Relaxed structures from a DFT study of these cases:
- the step along [-12-10] (that of faces tilted towards (0001)) on the (10-11) surface of Ru (P63/mmc); unreconstructed, terrace ending in a close pair of planes, one layer high, from the vicinal (30-34) surface with terraces 15.6 Å wide
- the (30-34) surface of Ru (P63/mmc); unreconstructed, terrace ending in a close pair of planes, vicinal to (10-11)

They can include metastable forms, forms that only their symmetry keeps from distorting, and reference structures, such as a clean host or a free molecule. Many lattices were held, and may come from another functional.

A slab (58 Ru atoms), relaxed in PBEsol:
58
Lattice="2.6867 0 0 0 15.7497 0 0 0 30.1" pbc="T T F"
Ru 2.015 2.728 6.129
Ru 0.672 4.835 6.663
Ru 0.672 7.493 6.713
Ru 2.015 9.631 7.27
Ru 2.015 12.29 7.321
Ru 0.672 1.354 7.833
Ru 0.672 14.453 7.884
Ru 2.015 3.496 8.472
Ru 2.015 6.131 8.479
Ru 0.672 8.302 9.083
Ru 0.672 10.935 9.088
Ru 2.015 13.104 9.683
Ru 2.015 15.721 9.734
Ru 0.672 2.108 10.356
Ru 0.672 4.749 10.375
Ru 2.015 6.919 10.996
Ru 2.015 9.548 10.991
Ru 0.672 11.715 11.613
Ru 0.672 14.337 11.6
Ru 2.015 0.757 12.237
Ru 2.015 3.37 12.231
Ru 0.672 5.545 12.866
Ru 0.672 8.168 12.856
Ru 2.015 10.335 13.481
Ru 2.015 12.959 13.484
Ru 0.672 1.995 14.115
Ru 0.672 15.121 14.109
Ru 2.015 4.16 14.73
Ru 2.015 6.79 14.747
Ru 0.672 8.96 15.353
Ru 0.672 11.589 15.37
Ru 2.015 0.629 15.991
Ru 2.015 13.755 15.985
Ru 0.672 2.79 16.616
Ru 0.672 5.415 16.619
Ru 2.015 7.581 17.244
Ru 2.015 10.205 17.234
Ru 0.672 12.379 17.869
Ru 0.672 14.993 17.863
Ru 2.015 1.413 18.5
Ru 2.015 4.034 18.487
Ru 0.672 6.202 19.109
Ru 0.672 8.831 19.104
Ru 2.015 11 19.725
Ru 2.015 13.642 19.744
Ru 0.672 0.029 20.366
Ru 0.672 2.646 20.417
Ru 2.015 4.815 21.012
Ru 2.015 7.447 21.017
Ru 0.672 9.619 21.621
Ru 0.672 12.254 21.628
Ru 2.015 1.297 22.216
Ru 2.015 14.396 22.267
Ru 0.672 3.46 22.779
Ru 0.672 6.119 22.83
Ru 2.015 8.257 23.387
Ru 2.015 10.915 23.437
Ru 0.672 13.021 23.971

A slab (42 Ru atoms), relaxed in PBEsol:
42
Lattice="2.6867 0 0 0 15.7497 0 0 0 25.1" pbc="T T F"
Ru 2.015 6.143 6.136
Ru 0.672 8.25 6.678
Ru 0.672 10.914 6.727
Ru 2.015 13.047 7.276
Ru 2.015 15.71 7.327
Ru 0.672 4.759 7.838
Ru 0.672 2.122 7.899
Ru 2.015 6.901 8.48
Ru 2.015 9.545 8.488
Ru 0.672 11.721 9.094
Ru 0.672 14.349 9.094
Ru 2.015 0.764 9.691
Ru 2.015 3.383 9.75
Ru 0.672 5.523 10.355
Ru 0.672 8.165 10.379
Ru 2.015 10.336 10.996
Ru 2.015 12.969 10.993
Ru 0.672 2 11.612
Ru 0.672 15.132 11.615
Ru 2.015 4.167 12.246
Ru 2.015 6.779 12.223
Ru 0.672 8.97 12.877
Ru 0.672 11.583 12.854
Ru 2.015 0.617 13.485
Ru 2.015 13.749 13.488
Ru 0.672 2.781 14.107
Ru 0.672 5.414 14.104
Ru 2.015 7.585 14.721
Ru 2.015 10.227 14.745
Ru 0.672 12.367 15.35
Ru 0.672 14.986 15.409
Ru 2.015 1.401 16.006
Ru 2.015 4.029 16.006
Ru 0.672 6.205 16.612
Ru 0.672 8.848 16.62
Ru 2.015 13.628 17.201
Ru 2.015 10.99 17.262
Ru 0.672 0.039 17.773
Ru 0.672 2.702 17.824
Ru 2.015 4.836 18.373
Ru 2.015 7.499 18.422
Ru 0.672 9.607 18.964

A slab (58 Ru atoms), relaxed in PBEsol:
58
Lattice="2.6867 0 0 0 15.7497 0 0 0 29.5" pbc="T T F"
Ru 1.343 2.479 6.125
Ru 1.343 5.106 6.124
Ru 0 7.232 6.668
Ru 0 9.888 6.721
Ru 1.343 12.033 7.275
Ru 1.343 14.688 7.33
Ru 0 1.109 7.832
Ru 0 3.723 7.863
Ru 1.343 5.914 8.494
Ru 1.343 8.544 8.498
Ru 0 10.702 9.087
Ru 0 13.33 9.095
Ru 1.343 15.458 9.747
Ru 1.343 2.342 9.757
Ru 0 4.494 10.376
Ru 0 7.144 10.387
Ru 1.343 9.317 11.01
Ru 1.343 11.936 11.005
Ru 0 0.972 11.617
Ru 0 14.106 11.622
Ru 1.343 5.771 12.248
Ru 1.343 3.145 12.256
Ru 0 7.937 12.878
Ru 0 10.558 12.864
Ru 1.343 12.729 13.503
Ru 1.343 15.352 13.505
Ru 0 1.765 14.123
Ru 0 4.391 14.131
Ru 1.343 6.558 14.739
Ru 1.343 9.192 14.761
Ru 0 11.359 15.369
Ru 0 13.984 15.377
Ru 1.343 0.397 15.995
Ru 1.343 3.021 15.997
Ru 0 5.192 16.636
Ru 0 7.813 16.622
Ru 1.343 12.605 17.244
Ru 1.343 9.979 17.252
Ru 0 1.643 17.878
Ru 0 14.777 17.883
Ru 1.343 3.813 18.495
Ru 1.343 6.433 18.49
Ru 0 8.606 19.113
Ru 0 11.255 19.124
Ru 1.343 13.408 19.743
Ru 1.343 0.291 19.753
Ru 0 2.419 20.405
Ru 0 5.048 20.413
Ru 1.343 7.206 21.002
Ru 1.343 9.835 21.006
Ru 0 12.027 21.637
Ru 0 14.641 21.668
Ru 1.343 1.062 22.17
Ru 1.343 3.717 22.225
Ru 0 5.861 22.779
Ru 0 8.518 22.832
Ru 1.343 10.644 23.376
Ru 1.343 13.271 23.375

A slab (42 Ru atoms), relaxed in PBEsol:
42
Lattice="2.6867 0 0 0 15.7497 0 0 0 24.5" pbc="T T F"
Ru 1.343 5.899 6.129
Ru 1.343 8.525 6.119
Ru 0 10.653 6.661
Ru 0 13.31 6.722
Ru 1.343 2.359 7.337
Ru 1.343 15.453 7.281
Ru 0 4.533 7.843
Ru 0 7.147 7.864
Ru 1.343 9.336 8.489
Ru 1.343 11.959 8.495
Ru 0 1.001 9.107
Ru 0 14.116 9.089
Ru 1.343 3.126 9.744
Ru 1.343 5.765 9.767
Ru 0 7.92 10.371
Ru 0 10.563 10.388
Ru 1.343 12.737 11.006
Ru 1.343 15.353 11.003
Ru 0 1.778 11.635
Ru 0 4.39 11.618
Ru 1.343 9.188 12.238
Ru 1.343 6.562 12.262
Ru 0 11.36 12.882
Ru 0 13.972 12.865
Ru 1.343 0.397 13.497
Ru 1.343 3.013 13.494
Ru 0 5.186 14.112
Ru 0 7.83 14.129
Ru 1.343 9.985 14.733
Ru 1.343 12.624 14.756
Ru 0 1.633 15.411
Ru 0 14.749 15.393
Ru 1.343 3.791 16.005
Ru 1.343 6.413 16.011
Ru 0 8.602 16.636
Ru 0 11.217 16.657
Ru 1.343 0.296 17.219
Ru 1.343 13.39 17.163
Ru 0 2.44 17.778
Ru 0 5.097 17.839
Ru 1.343 7.225 18.381
Ru 1.343 9.851 18.371
